Relaxed structures: P63/mmc Ti3Al(10-10) on P42/mnm MnF2(101)

1 cell of Ti3Al(10-10) on 1 of MnF2(101), with [0001] along [010]; the film is strained by +4.6% and +1.9% in the plane and −1.9% along its normal. The learned potential PET-MAD placed the film on the substrate, for up to three pairs of terminations. DFT then relaxed up to 6 Å on each side of the interface, with the rest of the substrate held and the rest of the film rigid, and the same atoms of each slab alone.

The strained slab of P63/mmc Ti3Al(10-10) alone (6 Al and 18 Ti atoms), relaxed in r2SCAN+rVV10:
24
Lattice="4.8354 0 0 0 5.8483 0 0 0 25.92" pbc="T T F"
Ti 3.89 1.282 6.597
Ti 3.89 4.382 6.598
Al 1.473 2.832 7.184
Ti 1.472 5.756 7.335
Ti 3.892 2.832 8.847
Al 3.89 5.756 8.926
Ti 1.473 1.321 9.663
Ti 1.472 4.343 9.662
Ti 3.89 1.33 11.374
Ti 3.889 4.333 11.374
Ti 1.472 2.833 12.146
Al 1.472 5.755 12.145
Al 3.89 2.832 13.777
Ti 3.89 5.756 13.777
Ti 1.473 1.406 14.546
Ti 1.472 4.258 14.549
Ti 3.888 1.406 16.257
Ti 3.888 4.257 16.258
Al 1.469 2.833 16.969
Ti 1.472 5.756 17.049
Ti 3.892 2.833 18.602
Al 3.888 5.757 18.712
Ti 1.47 1.446 19.297
Ti 1.47 4.221 19.295

The interface (6 Al, 28 F, 14 Mn and 18 Ti atoms), relaxed in r2SCAN+rVV10:
66
Lattice="4.8354 0 0 0 5.8483 0 0 0 46.08" pbc="T T F"
F 0.948 1.115 6.997
F 1.47 4.039 6.997
Mn 2.418 2.33 7.824
Mn 0 5.254 7.824
F 3.366 0.621 8.651
F 3.887 3.545 8.651
F 1.47 2.189 9.717
F 0.948 5.113 9.717
Mn 2.418 0.48 10.544
Mn 0 3.404 10.544
F 3.887 1.695 11.37
F 3.366 4.619 11.37
F 1.47 0.338 12.437
F 0.948 3.262 12.437
Mn 0 1.553 13.264
Mn 2.418 4.478 13.264
F 3.366 2.768 14.09
F 3.887 5.693 14.09
F 0.948 1.412 15.157
F 1.47 4.336 15.157
Mn 2.418 2.627 15.984
Mn 0 5.551 15.984
F 3.366 0.918 16.81
F 3.887 3.842 16.81
F 1.47 2.486 17.877
F 0.948 5.41 17.877
Mn 2.418 0.777 18.704
Mn 0 3.701 18.704
F 3.887 1.992 19.53
F 3.366 4.916 19.53
F 1.464 0.604 20.593
F 0.959 3.538 20.593
Mn 4.793 1.822 21.413
Mn 2.478 4.745 21.423
F 3.888 0.14 22.353
F 3.369 3.038 22.361
F 1.022 1.703 23.211
F 1.413 4.604 23.218
Mn 0.214 0.057 24.225
Mn 2.25 2.964 24.225
F 3.802 4.293 24.906
F 3.396 1.186 25.088
Ti 2.083 0.138 26.552
Ti 4.637 4.446 26.793
Ti 4.622 1.426 26.884
Al 1.958 3.024 26.941
Ti 2.892 4.58 28.829
Ti 2.894 1.559 28.87
Ti 0.485 0.112 29.396
Al 0.45 3.046 29.355
Al 2.844 0.133 31.138
Ti 2.845 3.057 31.137
Ti 0.426 1.559 31.91
Ti 0.427 4.555 31.907
Ti 2.845 1.555 33.613
Ti 2.844 4.558 33.613
Al 0.426 0.132 34.384
Ti 0.427 3.058 34.385
Al 2.843 3.059 35.999
Ti 2.843 0.135 36.056
Ti 0.427 1.625 36.782
Ti 0.428 4.489 36.782
Ti 2.843 1.657 38.438
Ti 2.845 4.45 38.441
Ti 0.419 0.134 39.075
Al 0.421 3.058 39.211

The strained slab of P63/mmc Ti3Al(10-10) alone (6 Al and 18 Ti atoms), relaxed in r2SCAN+rVV10:
24
Lattice="4.8354 0 0 0 5.8483 0 0 0 25.92" pbc="T T F"
Ti 2.888 0.034 6.511
Al 2.891 2.959 6.483
Ti 0.475 1.52 7.272
Ti 0.475 4.398 7.271
Ti 2.893 1.532 8.927
Ti 2.893 4.385 8.928
Ti 0.476 0.035 9.699
Al 0.475 2.958 9.685
Al 2.893 0.034 11.336
Ti 2.893 2.958 11.335
Ti 0.475 1.46 12.107
Ti 0.476 4.456 12.105
Ti 2.894 1.456 13.811
Ti 2.893 4.459 13.81
Al 0.475 0.033 14.582
Ti 0.476 2.959 14.582
Al 2.892 2.96 16.196
Ti 2.892 0.036 16.254
Ti 0.476 1.526 16.98
Ti 0.477 4.39 16.98
Ti 2.892 1.558 18.636
Ti 2.894 4.351 18.639
Ti 0.468 0.035 19.273
Al 0.47 2.959 19.409
